Relaxed point defects in InGeTe2 (R-3m)

Each is one defect in a periodic cell, named by the atoms that it adds and removes. Nearby atoms may have rearranged, and its site needn't be the most stable one. Unless it was free, the lattice is the bulk crystal's, which may come from another functional.

One In vacancy (Ge12In11Te24), relaxed in r2SCAN+rVV10:
47
Lattice="-8.5663 2.4729 -7.008 -2.1416 -8.6551 -7.008 10.7079 -23.4924 14.016" pbc="T T T"
Ge -8.572 -7.396 -10.501
Te -6.403 -13.591 -8.844
Te -6.444 -6.191 -8.808
Te -8.583 -2.485 -8.808
In -4.283 -12.331 -6.976
In -6.396 -8.672 -6.976
In -4.286 -4.941 -7.008
In -6.422 -1.242 -7.008
Te -4.284 -14.854 -5.182
Te -2.121 -11.127 -5.189
Te -4.272 -7.401 -5.189
Te -6.446 -3.722 -5.195
Ge -2.107 -13.457 -3.609
Ge -4.305 -9.904 -3.545
Ge -2.125 -6.199 -3.493
Ge -2.283 -20.977 -3.399
Ge -4.13 -2.384 -3.416
Te -2.125 -8.646 -1.851
Te 0.015 -19.79 -1.826
Te -2.176 -16.093 -1.8
Te 0.02 -12.351 -1.836
Te -2.117 -1.222 -1.827
In -0.001 -22.256 -0.04
In 2.131 -18.528 0
In 0 -14.837 0
In -2.131 -11.147 0
In 0.001 -7.418 0.04
Te 2.117 -28.452 1.827
Te -0.02 -17.324 1.836
Te 2.176 -13.581 1.8
Te -0.015 -9.884 1.826
Te 2.125 -21.029 1.851
Ge 4.13 -27.29 3.416
Ge 2.283 -8.697 3.399
Ge 2.125 -23.476 3.493
Ge 4.305 -19.771 3.545
Ge 2.107 -16.217 3.609
Te 6.446 -25.953 5.195
Te 4.272 -22.274 5.189
Te 2.121 -18.547 5.189
Te 4.284 -14.821 5.182
In 6.396 -21.003 6.976
In 4.283 -17.344 6.976
Te 8.583 -27.19 8.808
Te 6.444 -23.484 8.808
Te 6.403 -16.084 8.844
Ge 8.572 -22.279 10.501
